Relaxed point defects in Sn5Se4 (P21/c)

Each is one defect in a periodic cell, named by the atoms that it adds and removes. Nearby atoms may have rearranged, and its site needn't be the most stable one. Unless it was free, the lattice is the bulk crystal's, which may come from another functional.

One interstitial C atom (CSe24Sn30, charge +1, atomic moments summing to 0.6 μB), loosely relaxed in r2SCAN+rVV10:
55
Lattice="-7.6387 5.7776 0.4819 4.2712 0 11.4887 7.6387 11.5552 -0.4819" pbc="T T T"
Sn 2.679 9.863 -0.075
Sn 2.694 4.167 0.071
Sn 0.004 5.78 0.081
Sn -5.065 4.224 0.545
Se 6.657 9.475 1.069
Se -1.15 9.48 1.617
Se 3.856 12.005 1.615
Se -1.295 3.705 1.697
Se 3.75 6.362 1.693
Se -4.002 6.445 2.118
Sn 0.892 13.423 2.196
Sn 0.885 7.834 2.263
Sn 0.364 1.776 2.514
Sn 5.636 10.708 3.134
C 7.082 12.255 3.647
Sn -2.493 4.959 3.702
Sn -2.358 10.561 3.68
Se 2.063 3.41 3.802
Se 2.271 14.98 3.857
Se 2.227 9.368 3.972
Se -0.471 6.633 4.281
Se -0.513 12.385 4.293
Sn 5.48 8.676 5.23
Se 8.118 12.066 5.166
Sn 3.612 12.725 5.19
Sn 8.346 9.327 5.501
Sn 2.968 6.835 5.597
Sn -4.335 7.186 5.857
Sn -1.611 8.621 5.92
Sn -1.801 3.168 6.046
Sn 0.913 4.491 6.026
Sn 0.86 10.316 6.07
Se 4.807 5.099 7.037
Se 4.876 10.787 7.055
Se 2.289 13.569 7.484
Se 2.144 2.468 7.656
Se -2.985 5.007 7.655
Se 1.926 8.136 7.716
Sn 6.67 6.899 7.782
Sn 6.634 12.746 7.794
Sn -0.911 6.689 8.218
Sn 3.512 9.754 9.128
Sn 3.674 4.01 9.164
Se 8.132 11.03 9.233
Sn 3.345 15.376 9.277
Se 5.293 7.865 9.838
Se 0.535 5.166 9.889
Se 0.482 11.06 9.864
Se 5.344 13.671 9.922
Se -2.117 7.935 10.242
Sn 9.197 13.147 10.888
Sn 1.604 7.377 11.449
Sn 4.311 0.173 11.481
Sn 4.26 11.533 11.467
Sn 1.605 13.157 11.462

One interstitial C atom (CSe24Sn30, charge +3, atomic moments summing to 0.6 μB), loosely relaxed in r2SCAN+rVV10:
55
Lattice="-7.6387 5.7776 0.4819 4.2712 0 11.4887 7.6387 11.5552 -0.4819" pbc="T T T"
Sn 2.648 4.045 0.017
Sn 2.525 9.74 0.136
Sn -0.062 11.395 0.075
Sn -4.925 4.236 0.542
Se 6.575 9.399 0.887
Se -1.086 3.727 1.647
Se 3.631 6.371 1.588
Se -1.297 9.483 1.707
Se 3.53 12.444 1.999
Sn 0.78 7.823 2.108
Se -3.825 6.354 2.175
C 3.445 10.485 2.179
Sn 0.697 13.329 2.246
Sn 0.695 1.845 2.302
Sn 5.405 10.019 3.083
Se 2.283 9.658 3.595
Sn -2.252 4.861 3.698
Sn -2.632 10.595 3.734
Se 6.867 12.214 3.743
Se 2.122 15.016 3.817
Se 2.258 3.262 3.907
Se -0.269 6.613 4.295
Se -0.742 12.457 4.339
Sn 8.536 10.517 5.359
Sn 5.932 14.435 5.516
Sn 3.156 12.993 5.628
Sn 3.399 6.777 5.745
Sn 5.945 8.826 5.716
Sn 0.892 10.779 5.738
Sn -1.593 8.597 5.874
Sn 1.042 4.412 5.991
Sn -4.34 6.885 6.118
Se 4.869 4.929 7.126
Se 4.656 10.844 7.186
Se 1.973 8.128 7.504
Se -2.719 4.951 7.633
Se 2.013 2.293 7.712
Sn 6.933 6.637 7.719
Se 1.945 14.095 7.753
Sn 6.666 12.494 7.919
Sn -0.799 6.782 8.232
Sn 3.507 3.904 9.216
Sn 3.463 9.483 9.224
Sn 3.633 15.468 9.247
Se 8.138 10.959 9.644
Se 5.508 7.763 9.693
Se 0.633 5.213 9.843
Se 0.629 10.769 9.837
Se 5.409 13.608 9.959
Se -2.192 7.88 10.231
Sn 9.123 13.162 11.122
Sn 1.57 12.989 11.341
Sn 4.356 5.813 11.427
Sn 1.637 7.4 11.465
Sn -3.287 5.891 11.901

One interstitial Zn atom (Se24Sn30Zn, charge +2), loosely relaxed in r2SCAN+rVV10:
55
Lattice="-7.6387 5.7776 0.4819 4.2712 0 11.4887 7.6387 11.5552 -0.4819" pbc="T T T"
Sn 4.998 13.432 -0.266
Sn -0.034 0.053 0.032
Sn 2.558 3.904 -0.046
Sn -0.05 5.653 0.004
Sn 0.122 11.452 0.148
Sn -5.036 4.14 0.551
Se 6.387 9.569 1.178
Se 3.593 6.201 1.632
Se -1.338 9.407 1.63
Zn 2.375 10.561 1.551
Se -1.115 3.785 1.771
Se 3.906 12.379 2.022
Se -3.948 6.319 2.068
Sn 0.853 1.957 2.303
Sn 0.481 7.563 2.296
Sn 0.755 13.686 2.32
Sn 5.455 10.637 3.363
Se 2.111 9.245 3.601
Sn -2.467 10.581 3.728
Sn -2.572 4.853 3.824
Se 2.231 3.602 3.89
Se 7.331 12.38 3.969
Se 2.141 15.204 4.026
Se -0.571 12.424 4.296
Se -0.577 6.591 4.472
Sn 3.282 12.976 5.328
Sn 5.95 14.434 5.477
Sn 5.915 8.682 5.569
Sn 3.405 6.921 5.725
Sn -4.107 7.253 5.752
Sn 1.018 10.484 5.84
Sn 8.544 10.181 5.892
Sn -1.574 8.804 6.041
Sn 0.905 4.418 6.141
Se 4.769 10.862 7.086
Se 4.769 5.038 7.274
Se 2.068 2.185 7.453
Se -2.894 4.979 7.56
Sn 6.875 6.694 7.711
Se 2.11 8.218 7.71
Se 2.115 13.797 7.724
Sn 6.647 12.617 7.83
Sn -0.924 6.707 8.173
Sn 3.34 3.711 9.21
Sn 3.678 9.756 9.193
Se 8.424 11.099 9.241
Sn 3.59 15.462 9.224
Se 0.47 5.113 9.833
Se 5.577 7.865 9.777
Se 0.606 10.86 9.884
Se 5.392 13.535 9.949
Se -2.271 7.782 10.212
Sn 7.586 9.268 10.929
Sn 1.535 7.291 11.336
Sn 1.705 12.7 11.541

One interstitial Zn atom (Se24Sn30Zn), loosely relaxed in r2SCAN+rVV10:
55
Lattice="-7.6387 5.7776 0.4819 4.2712 0 11.4887 7.6387 11.5552 -0.4819" pbc="T T T"
Sn 2.648 9.888 -0.03
Sn -0.013 11.633 0.014
Sn 0.026 5.578 0.057
Sn -5.044 3.986 0.412
Se 6.571 9.545 1.197
Se -1.254 3.617 1.643
Se -1.346 9.6 1.597
Se 3.749 12.081 1.643
Zn 1.834 5.308 1.965
Se 3.915 6.691 2.023
Se -3.984 6.249 2.084
Sn 0.877 8.133 2.222
Sn 0.627 1.794 2.272
Sn 0.888 13.527 2.29
Sn 5.227 10.563 3.268
Se 2.167 3.534 3.668
Sn -2.329 4.949 3.703
Sn -2.261 10.639 3.802
Se 7.149 12.339 3.944
Se 2.194 15.206 3.896
Se -0.413 6.737 4.216
Se 2.172 9.561 4.202
Se -0.331 12.366 4.408
Sn 3.46 13.04 5.18
Sn 3.201 7.241 5.374
Sn 5.93 8.601 5.479
Sn 8.507 10.106 5.72
Sn -4.123 6.892 5.903
Sn -1.654 3.036 5.955
Sn 1.016 4.503 5.982
Sn -1.729 8.736 6.055
Sn 0.841 10.302 6.403
Se 4.751 10.785 7.027
Se 4.59 4.996 7.21
Se 2.024 2.199 7.322
Se 2.089 13.679 7.474
Se -2.875 5.021 7.647
Sn 6.683 12.565 7.634
Sn 6.486 6.758 7.845
Se 2.05 8.11 7.766
Sn -0.773 6.706 8.135
Sn 3.575 9.786 9.186
Sn 3.354 15.309 9.17
Sn 3.321 3.741 9.259
Se 8.116 10.995 9.264
Se 5.377 13.601 9.732
Se 0.58 5.122 9.838
Se 5.325 7.87 9.931
Se 0.541 11.122 9.881
Se -2.207 7.758 10.155
Sn 9.185 13.132 10.923
Sn 9.226 7.583 11.146
Sn 4.249 17.279 11.425
Sn 1.657 7.207 11.478
Sn -0.609 9.445 11.593

One interstitial Zn atom (Se24Sn30Zn, charge +1, atomic moments summing to 0.6 μB), relaxed in r2SCAN+rVV10:
55
Lattice="-7.6387 5.7776 0.4819 4.2712 0 11.4887 7.6387 11.5552 -0.4819" pbc="T T T"
Sn 4.998 13.429 -0.279
Sn 2.595 3.901 -0.067
Sn -0.023 0.05 0.029
Sn 0.089 11.397 0.123
Sn -5.004 4.129 0.519
Se 6.374 9.578 1.165
Se 3.622 6.216 1.624
Se -1.306 9.401 1.648
Zn 2.219 10.71 1.626
Se -1.103 3.782 1.772
Se 3.916 12.41 2.034
Se -3.912 6.318 2.081
Sn 0.859 13.759 2.248
Sn 0.858 1.953 2.296
Sn 0.52 7.547 2.306
Sn 5.435 10.625 3.354
Se 2.144 9.249 3.609
Sn -2.388 10.667 3.725
Sn -2.543 4.848 3.846
Se 2.228 3.609 3.872
Se 7.34 12.356 3.959
Se 2.173 15.24 4.13
Se -0.474 12.468 4.252
Se -0.55 6.594 4.485
Sn 3.273 12.977 5.364
Sn 5.97 14.4 5.494
Sn 3.436 6.852 5.602
Sn 5.905 8.682 5.577
Sn -4.097 7.282 5.708
Sn 8.524 10.199 5.925
Sn 1.045 10.432 5.87
Sn -1.61 8.861 6.05
Sn 0.915 4.384 6.15
Se 4.669 10.781 7.184
Se 4.757 5.037 7.294
Se 2.08 2.142 7.441
Se -2.881 4.974 7.545
Se 2.035 8.098 7.487
Sn 6.878 6.699 7.709
Sn 6.559 12.537 7.839
Se 2.099 13.812 7.756
Sn -0.909 6.733 8.125
Sn 3.33 3.669 9.225
Sn 3.601 15.49 9.214
Sn 3.483 9.597 9.277
Se 8.369 11.117 9.29
Se 0.487 5.152 9.797
Se 5.577 7.834 9.777
Se 0.628 10.88 9.872
Se 5.388 13.578 9.947
Se -2.241 7.781 10.208
Sn 7.49 9.313 11.004
Sn 1.566 7.301 11.35
Sn 4.247 5.651 11.486
Sn 1.731 12.789 11.543

One interstitial O atom (OSe24Sn30, charge -2), loosely relaxed in r2SCAN+rVV10:
55
Lattice="-7.6387 5.7776 0.4819 4.2712 0 11.4887 7.6387 11.5552 -0.4819" pbc="T T T"
Sn 2.71 9.844 -0.101
Sn 2.636 4.172 -0.003
Sn -0.034 11.474 0.004
Sn -0.066 5.802 0.055
O -0.874 0.95 0.77
Sn -4.76 4.426 0.832
Se 6.531 9.348 1.149
Se 3.664 12.005 1.549
Se 3.654 6.309 1.655
Se -1.207 3.91 1.823
Se -1.216 9.531 1.824
Sn 0.65 1.915 2.016
Se -3.803 6.606 2.234
Sn 0.751 7.768 2.315
Sn 0.632 13.229 2.345
Sn 5.32 10.671 3.197
Se 2.263 14.919 3.636
Se 7.278 12.352 3.808
Sn -2.41 4.986 3.908
Se 2.168 9.393 3.925
Sn -2.691 10.542 3.933
Se 2.184 3.554 4.087
Se -0.349 6.59 4.46
Se -0.589 12.277 4.475
Sn 3.619 12.779 5.035
Sn 3.459 7.271 5.246
Sn 6.036 8.754 5.473
Sn 8.791 10.104 5.473
Sn -4.402 7.108 5.855
Sn -1.642 2.946 6.07
Sn -1.716 8.562 6.069
Sn 0.823 10.147 6.22
Sn 0.986 4.478 6.272
Se 4.775 10.771 7.129
Se 2.09 13.428 7.08
Se 4.66 4.943 7.16
Se 2.109 7.933 7.512
Se 2.022 2.204 7.664
Sn 6.546 6.755 7.72
Se -2.998 4.797 7.761
Sn 6.558 12.606 7.887
Sn -1.082 6.607 8.294
Sn 3.406 9.601 9.145
Sn 3.092 15.016 9.177
Sn 3.439 3.788 9.293
Se 8.176 11.038 9.295
Se 5.345 7.845 9.793
Se 0.464 11.039 9.772
Se 0.583 5.332 9.953
Se 5.357 13.587 9.973
Se -2.253 7.768 10.323
Sn 9.248 13.42 11.133
Sn 4.424 16.863 11.151
Sn 1.684 7.643 11.544
Sn 1.594 13.203 11.496

One interstitial O atom (OSe24Sn30), loosely relaxed in r2SCAN+rVV10:
55
Lattice="-7.6387 5.7776 0.4819 4.2712 0 11.4887 7.6387 11.5552 -0.4819" pbc="T T T"
Sn 2.688 4.063 0.005
Sn 2.22 10.87 0.188
Sn -4.959 4.071 0.51
O 2.783 9.053 0.929
Se 6.383 9.504 1.088
Se -0.99 3.689 1.614
Se -0.956 9.417 1.612
Se 3.734 6.15 1.736
Se 3.854 12.297 1.77
Sn 1.349 7.817 2.055
Se -3.842 6.253 2.199
Sn 0.911 1.89 2.321
Sn 0.661 13.499 2.274
Sn 5.206 10.443 3.246
Sn -2.262 4.71 3.68
Sn -2.265 10.39 3.695
Se 7.103 12.295 3.827
Se 2.086 15.143 3.88
Se 2.235 3.495 3.995
Se 2.263 9.372 4.039
Se -0.384 6.473 4.246
Se -0.475 12.258 4.381
Sn 3.365 7.067 5.446
Sn 3.25 12.965 5.364
Sn 5.933 14.345 5.433
Sn 6.009 8.527 5.523
Sn 8.469 10.248 5.637
Sn -4.373 7.033 5.935
Sn -1.617 8.345 5.862
Sn 0.817 4.464 6.102
Sn 0.81 10.041 6.231
Se 4.89 4.908 6.977
Se 4.84 10.788 7.028
Se -2.781 4.967 7.538
Se 2.127 2.294 7.702
Sn 6.914 6.557 7.661
Se 2.184 8.001 7.744
Se 2.091 13.907 7.673
Sn 6.84 12.49 7.772
Sn -0.817 6.651 8.236
Sn 3.687 3.932 9.11
Sn 3.795 9.597 9.1
Sn 3.679 15.46 9.139
Se 8.16 10.951 9.616
Se 5.626 7.75 9.716
Se 5.436 13.603 9.797
Se 0.614 5.166 9.919
Se 0.646 10.862 9.901
Se -2.155 7.794 10.238
Sn 9.368 13.31 11.025
Sn 8.431 7.985 11.157
Sn 3.594 11.557 11.377
Sn 4.384 5.841 11.462
Sn 1.645 7.376 11.529
Sn -3.3 5.801 11.931

One interstitial O atom (OSe24Sn30, charge -1, atomic moments summing to 0.6 μB), loosely relaxed in r2SCAN+rVV10:
55
Lattice="-7.6387 5.7776 0.4819 4.2712 0 11.4887 7.6387 11.5552 -0.4819" pbc="T T T"
Sn 2.693 9.835 -0.069
Sn 2.642 4.168 -0.003
Sn -0.088 5.785 0.08
O -0.921 0.908 0.733
Sn -4.663 4.384 0.791
Se 6.543 9.338 1.145
Se 3.698 6.331 1.61
Se 3.639 11.995 1.598
Se -1.34 3.919 1.802
Se -1.192 9.515 1.807
Sn 0.573 1.99 2.01
Se -3.875 6.608 2.195
Sn 0.662 13.22 2.346
Sn 0.718 7.707 2.355
Sn 5.316 10.63 3.182
Se 2.259 14.923 3.657
Se 7.243 12.355 3.788
Sn -2.5 4.985 3.934
Se 2.167 9.34 3.91
Sn -2.657 10.558 3.89
Se 2.17 3.581 4.047
Se -0.418 6.581 4.49
Se -0.565 12.28 4.473
Sn 3.465 7.245 5.249
Sn 3.559 12.795 5.155
Sn 8.746 10.185 5.438
Sn 6.04 8.74 5.492
Sn -4.358 7.182 5.828
Sn -1.651 2.935 6.051
Sn -1.687 8.615 6.075
Sn 0.883 10.155 6.208
Sn 0.969 4.471 6.252
Se 4.664 4.946 7.17
Se 4.795 10.776 7.152
Se 2.061 13.542 7.231
Se 2.116 7.928 7.514
Se 2.053 2.2 7.645
Se -2.96 4.843 7.725
Sn 6.534 6.76 7.748
Sn 6.609 12.597 7.86
Sn -1.07 6.667 8.311
Sn 3.235 15.073 9.145
Sn 3.419 9.585 9.151
Sn 3.44 3.8 9.286
Se 8.216 11.003 9.314
Se 5.35 7.831 9.827
Se 0.465 11.035 9.771
Se 0.598 5.323 9.917
Se 5.398 13.576 9.955
Se -2.269 7.757 10.357
Sn 9.176 13.273 11.064
Sn 4.462 16.84 11.214
Sn 1.673 7.651 11.537
Sn 4.245 11.463 11.487
Sn 1.627 13.185 11.456

One interstitial P atom (PSe24Sn30, charge -3), loosely relaxed in r2SCAN+rVV10:
55
Lattice="-7.6387 5.7776 0.4819 4.2712 0 11.4887 7.6387 11.5552 -0.4819" pbc="T T T"
Sn 2.78 10.024 0.132
Sn 0.074 11.55 0.094
Sn -5.018 3.99 0.545
Se 3.691 6.404 1.041
Se 6.512 9.478 1.114
Se -1.142 9.499 1.75
Se 3.814 12.161 1.67
Se -1.14 3.709 1.764
Se -3.94 6.222 2.055
Sn 0.525 7.46 2.141
Sn 0.728 1.831 2.286
Sn 0.891 13.582 2.29
P 2.974 8.141 2.473
Sn 5.128 10.427 3.226
Se 2.258 3.515 3.681
Sn -2.43 4.913 3.819
Sn -2.412 10.77 3.825
Se 7.107 12.258 3.872
Se 2.184 15.234 3.978
Se -0.478 6.698 4.429
Se -0.276 12.348 4.395
Se 2.093 9.709 4.545
Sn 3.1 7.284 5.047
Sn 3.496 13.036 5.249
Sn 5.943 8.447 5.369
Sn -3.983 7.255 5.659
Sn 8.39 10.147 5.713
Sn -1.6 3.034 6.011
Sn 1.148 4.486 6.018
Sn -1.742 9.075 6.201
Sn 0.885 10.272 6.847
Se 4.856 10.767 7.078
Se 2.101 2.081 7.285
Se 4.451 5.045 7.311
Se -2.893 5.025 7.509
Se 2.115 13.757 7.503
Sn 6.719 12.585 7.692
Sn -0.727 6.729 7.889
Sn 6.432 6.762 7.884
Se 2.037 8.071 8
Sn 3.466 15.42 9.125
Sn 3.667 9.794 9.243
Sn 3.261 3.535 9.257
Se 8.26 11.13 9.312
Se 0.452 11.011 9.847
Se 5.396 13.588 9.775
Se 0.42 5.045 9.856
Se 5.413 7.906 10.018
Se -2.169 7.738 10.06
Sn 9.328 13.203 10.938
Sn 1.857 13.328 11.202
Sn 1.519 7.158 11.257
Sn 4.192 5.607 11.451
Sn -0.855 9.56 11.749
Sn -3.294 5.769 11.897

One interstitial P atom (PSe24Sn30, charge -1), loosely relaxed in r2SCAN+rVV10:
55
Lattice="-7.6387 5.7776 0.4819 4.2712 0 11.4887 7.6387 11.5552 -0.4819" pbc="T T T"
Sn 2.695 4.12 -0.005
Sn 2.615 9.833 0.002
Sn 0.031 11.465 0.149
Sn -4.747 4.067 0.33
P 4.151 11.754 1.204
Se -1.003 3.616 1.535
Se -0.868 15.183 1.545
Se 3.73 6.306 1.583
Se -1.146 9.453 1.733
Se -3.809 6.252 2.093
Sn 0.806 1.805 2.304
Sn 0.769 7.62 2.259
Se 3.414 13.469 2.406
Sn 0.68 13.241 2.465
Sn 5.426 10.437 3.076
Sn -2.305 4.64 3.582
Se 2.198 9.258 3.818
Sn -2.517 10.548 3.768
Se 2.199 3.443 3.863
Se 7.118 12.318 3.873
Se -0.431 6.434 4.332
Se 1.867 15.181 4.263
Se -0.678 12.34 4.54
Sn 3.39 7.055 5.339
Sn 3.152 12.99 5.36
Sn 5.852 14.383 5.463
Sn -4.208 7.018 5.742
Sn 5.764 8.835 5.658
Sn -1.674 8.615 5.928
Sn 8.384 10.212 6.05
Sn 0.878 4.276 6.114
Sn 0.929 10.186 6.056
Se 4.768 4.89 7.082
Se 4.563 10.814 7.244
Se 2.103 2.095 7.499
Se 2.058 7.965 7.508
Se -2.821 4.94 7.57
Sn 6.713 6.675 7.643
Sn 6.578 12.518 7.821
Se 1.997 13.859 7.827
Sn -0.822 6.696 8.086
Sn 3.471 3.712 9.156
Sn 3.576 15.458 9.217
Sn 3.365 9.523 9.291
Se 8.164 10.928 9.344
Se 0.741 5.249 9.691
Se 5.408 7.758 9.686
Se 0.57 10.929 9.812
Se 5.392 13.601 9.929
Se -2.065 7.812 10.165
Sn 9.527 13.055 10.749
Sn 4.353 5.793 11.363
Sn 1.647 13.077 11.377
Sn 1.685 7.399 11.456
Sn -3.07 5.814 11.834

One interstitial B atom (BSe24Sn30, charge +3), loosely relaxed in r2SCAN+rVV10:
55
Lattice="-7.6387 5.7776 0.4819 4.2712 0 11.4887 7.6387 11.5552 -0.4819" pbc="T T T"
Sn 2.638 4.103 -0.018
Sn 2.652 9.951 -0.039
Sn -4.912 4.121 0.426
Se 6.602 9.713 1.513
Se 3.743 6.236 1.632
Se -1.081 9.448 1.57
Se 3.62 12.214 1.597
Se -1.128 3.737 1.684
Se -3.884 6.36 2.079
Sn 0.876 13.366 2.125
Sn 0.968 2.106 2.166
Sn 0.827 7.646 2.199
B 7.836 10.505 2.859
Sn 4.732 10.656 3.466
Sn -2.286 10.528 3.64
Sn -2.361 4.896 3.7
Se 2.231 9.239 3.849
Se 7.274 12.167 3.753
Se 1.874 15.42 3.756
Se 2.224 3.637 3.923
Se -0.436 6.595 4.333
Se -0.326 12.287 4.277
Sn 6.034 8.487 5.322
Sn 3.362 6.981 5.369
Sn -4.272 7.22 5.722
Sn 3.514 12.616 5.69
Sn -1.644 8.672 5.95
Sn 8.49 10.109 5.944
Sn -1.875 3.149 6.112
Sn 0.977 10.2 6.098
Sn 0.888 4.488 6.162
Se 4.741 4.953 7.114
Se 4.953 10.783 7.093
Se 2.062 2.257 7.517
Se -3.003 5.037 7.636
Se 2.106 8.026 7.558
Sn 6.574 6.759 7.723
Se 2.108 13.734 7.709
Sn 6.85 12.664 7.761
Sn -0.942 6.741 8.189
Sn 3.539 9.65 9.079
Sn 3.429 3.843 9.171
Sn 3.53 15.39 9.315
Se 8.272 11.032 9.37
Se 0.568 5.212 9.769
Se 5.407 7.877 9.792
Se 0.511 11.062 9.828
Se 5.459 13.61 9.831
Se -2.23 7.849 10.223
Sn 9.317 13.225 11
Sn 4.211 11.508 11.348
Sn 4.253 5.738 11.439
Sn 1.625 7.432 11.426
Sn 1.535 13.088 11.404
Sn -3.244 5.901 11.904

One interstitial B atom (BSe24Sn30, charge +1), loosely relaxed in r2SCAN+rVV10:
55
Lattice="-7.6387 5.7776 0.4819 4.2712 0 11.4887 7.6387 11.5552 -0.4819" pbc="T T T"
Sn 0.009 17.245 0.02
Sn -0.221 11.528 0.151
Sn -4.986 3.915 0.425
Sn 2.437 10.273 0.536
Se 6.417 9.511 1.155
Se -1.05 3.652 1.604
Se 3.454 6.787 1.587
Se -1.57 9.599 1.694
Se 3.823 12.204 1.905
Sn 0.268 7.61 1.98
Se -3.855 6.148 2.063
B 2.378 8.492 2.12
Sn 0.904 1.901 2.214
Sn 0.875 13.724 2.272
Sn 5.429 10.563 3.362
Sn -2.215 4.782 3.673
Se 2.282 3.605 3.751
Sn -2.614 10.884 3.839
Se 2.682 9.302 3.929
Se 7.328 12.38 3.88
Se 2.208 15.259 4.044
Se -0.387 6.664 4.325
Se -0.425 12.423 4.264
Sn 3.343 12.997 5.344
Sn 3.396 6.993 5.643
Sn -4.08 7.227 5.559
Sn 6.046 8.567 5.55
Sn 8.515 10.164 5.849
Sn -1.615 2.874 5.939
Sn 1.015 10.447 5.928
Sn -1.611 8.873 5.954
Sn 1.026 4.347 6.073
Se 4.834 10.812 7.068
Se 2.136 2.097 7.284
Se 4.699 4.931 7.306
Se -2.852 5.021 7.428
Se 2.109 8.243 7.702
Se 2.129 13.807 7.68
Sn 6.666 6.659 7.88
Sn 6.798 12.467 7.871
Sn -0.927 6.773 8.045
Sn 3.647 15.477 9.091
Sn 3.235 3.617 9.242
Sn 3.739 9.741 9.19
Se 0.416 5.065 9.69
Se 8.017 10.853 9.765
Se 5.322 13.545 9.849
Se 5.555 7.919 9.947
Se 0.63 10.915 9.884
Se -2.271 7.719 10.154
Sn 9.239 13.147 11.07
Sn 1.525 7.072 11.247
Sn 1.51 13.234 11.328
Sn 4.257 5.697 11.357
Sn -0.69 9.378 11.694

One interstitial B atom (BSe24Sn30, charge -1), loosely relaxed in r2SCAN+rVV10:
55
Lattice="-7.6387 5.7776 0.4819 4.2712 0 11.4887 7.6387 11.5552 -0.4819" pbc="T T T"
Sn 2.601 4.118 0.035
Sn -0.045 11.369 0.117
Sn 2.52 9.725 0.253
Sn -4.909 4.221 0.431
Se -0.938 15.143 1.44
Se 3.711 6.406 1.546
Se -1.026 3.702 1.644
Se -1.235 9.495 1.75
Sn 0.85 7.766 2.045
Se 3.605 12.647 2.089
Se -3.771 6.321 2.211
B 3.407 10.626 2.234
Sn 0.747 1.814 2.341
Sn 0.765 13.267 2.342
Sn 5.447 10.092 3.1
Sn -2.151 4.829 3.72
Se 2.252 9.644 3.674
Sn -2.626 10.623 3.781
Se 7.003 12.207 3.827
Se 2.173 3.425 3.915
Se 2.046 15.103 3.973
Se -0.217 6.609 4.305
Se -0.681 12.391 4.448
Sn 3.254 12.979 5.346
Sn 3.539 7.119 5.418
Sn 5.932 14.348 5.463
Sn 5.928 8.848 5.702
Sn 8.532 10.291 5.746
Sn -4.213 7.006 5.792
Sn -1.608 8.62 5.827
Sn 0.841 10.507 5.981
Sn 0.915 4.235 6.203
Se 4.663 4.921 6.995
Se 4.634 10.833 7.248
Se 2.044 8.052 7.419
Se 2.1 2.095 7.557
Se -2.746 4.969 7.559
Sn 6.75 6.575 7.609
Se 2.068 13.888 7.691
Sn 6.631 12.5 7.938
Sn -0.909 6.841 8.199
Sn 3.376 3.899 9.153
Sn 3.407 9.46 9.242
Sn 3.575 15.502 9.166
Se 5.404 7.672 9.65
Se 8.067 10.989 9.71
Se 0.605 5.297 9.778
Se 0.539 10.808 9.838
Se 5.37 13.674 9.954
Se -2.262 7.911 10.236
Sn 9.118 13.231 11.171
Sn 1.636 13.015 11.283
Sn 4.308 5.839 11.382
Sn 1.646 7.48 11.54
Sn -3.31 5.879 11.904

One interstitial B atom (BSe24Sn30, atomic moments summing to 0.6 μB), loosely relaxed in r2SCAN+rVV10:
55
Lattice="-7.6387 5.7776 0.4819 4.2712 0 11.4887 7.6387 11.5552 -0.4819" pbc="T T T"
Sn -0.243 11.601 0.121
Sn -4.978 3.902 0.487
Sn 2.381 10.364 0.6
Se 6.449 9.558 1.137
Se -1.041 3.646 1.617
Se 3.479 6.931 1.615
Se -1.589 9.579 1.629
Se 3.853 12.228 1.937
Sn 0.259 7.628 1.956
Se -3.835 6.132 2.056
B 2.33 8.578 2.129
Sn 0.877 1.875 2.238
Sn 0.88 13.741 2.254
Sn 5.424 10.528 3.366
Se 2.253 3.603 3.733
Sn -2.185 4.801 3.688
Sn -2.601 10.806 3.808
Se 7.302 12.363 3.905
Se 2.619 9.336 3.977
Se 2.185 15.275 4.063
Se -0.389 12.363 4.235
Se -0.396 6.697 4.307
Sn 3.346 13.007 5.323
Sn 6.042 8.455 5.495
Sn 3.314 6.985 5.592
Sn -4.046 7.266 5.559
Sn 8.467 10.103 5.869
Sn -1.644 2.898 5.97
Sn -1.662 8.97 6.048
Sn 0.995 10.438 6.016
Sn 1.025 4.347 6.07
Se 4.867 10.788 7.036
Se 2.14 2.096 7.28
Se 4.631 4.96 7.334
Se -2.87 5.037 7.408
Se 2.107 8.21 7.718
Se 2.141 13.795 7.686
Sn 6.845 12.438 7.839
Sn -0.811 6.735 7.931
Sn 6.62 6.656 7.908
Sn 3.671 15.479 9.08
Sn 3.733 9.781 9.169
Sn 3.233 3.556 9.297
Se 0.401 4.982 9.741
Se 7.995 10.846 9.831
Se 5.347 13.542 9.826
Se 0.621 10.932 9.88
Se 5.533 7.939 9.959
Se -2.208 7.689 10.071
Sn 9.115 7.536 10.847
Sn 9.252 13.139 11.071
Sn 1.561 6.987 11.211
Sn 4.322 5.672 11.365
Sn -0.607 9.27 11.657
Sn -3.307 5.728 11.952

One interstitial B atom (BSe24Sn30, charge +2, atomic moments summing to 0.6 μB), loosely relaxed in r2SCAN+rVV10:
55
Lattice="-7.6387 5.7776 0.4819 4.2712 0 11.4887 7.6387 11.5552 -0.4819" pbc="T T T"
Sn 2.637 4.067 -0.053
Sn 2.639 9.938 -0.047
Sn -4.906 4.133 0.465
Se 3.761 6.214 1.57
Se -1.068 9.443 1.575
Se 6.698 9.74 1.563
Se 3.686 12.181 1.584
Se -1.145 3.75 1.685
Sn 0.994 13.409 2.034
Se -3.863 6.389 2.1
Sn 0.966 2.148 2.167
Sn 0.846 7.642 2.179
B 7.914 10.519 2.939
Sn 4.812 10.681 3.488
Sn -2.235 10.592 3.632
Sn -2.354 4.914 3.718
Se 2.272 9.241 3.789
Se 7.31 12.212 3.768
Se 2.207 3.687 3.944
Se 1.933 15.468 3.931
Se -0.264 12.333 4.221
Se -0.416 6.608 4.331
Sn 3.424 6.965 5.291
Sn 6.079 8.49 5.309
Sn 5.695 14.641 5.605
Sn -4.289 7.251 5.706
Sn 3.392 12.524 5.727
Sn -1.647 8.696 5.926
Sn 8.495 10.147 6.021
Sn 1.021 10.161 6.053
Sn 0.799 4.436 6.185
Se 4.709 4.95 7.109
Se 4.835 10.757 7.193
Se 2.098 7.94 7.423
Se 2.021 2.233 7.507
Se -3.001 5.021 7.617
Sn 6.538 6.763 7.713
Sn 6.732 12.625 7.771
Se 2.078 13.767 7.765
Sn -0.935 6.743 8.147
Sn 3.379 3.824 9.172
Sn 3.364 9.579 9.193
Sn 3.539 15.425 9.323
Se 8.244 11.049 9.367
Se 0.544 5.237 9.779
Se 5.388 7.873 9.785
Se 0.479 11.011 9.765
Se 5.455 13.649 9.868
Se -2.249 7.842 10.19
Sn 9.326 13.223 10.983
Sn 1.579 13.023 11.33
Sn 4.262 5.742 11.418
Sn 1.631 7.443 11.421
Sn 4.245 11.527 11.41
Sn -3.229 5.91 11.923
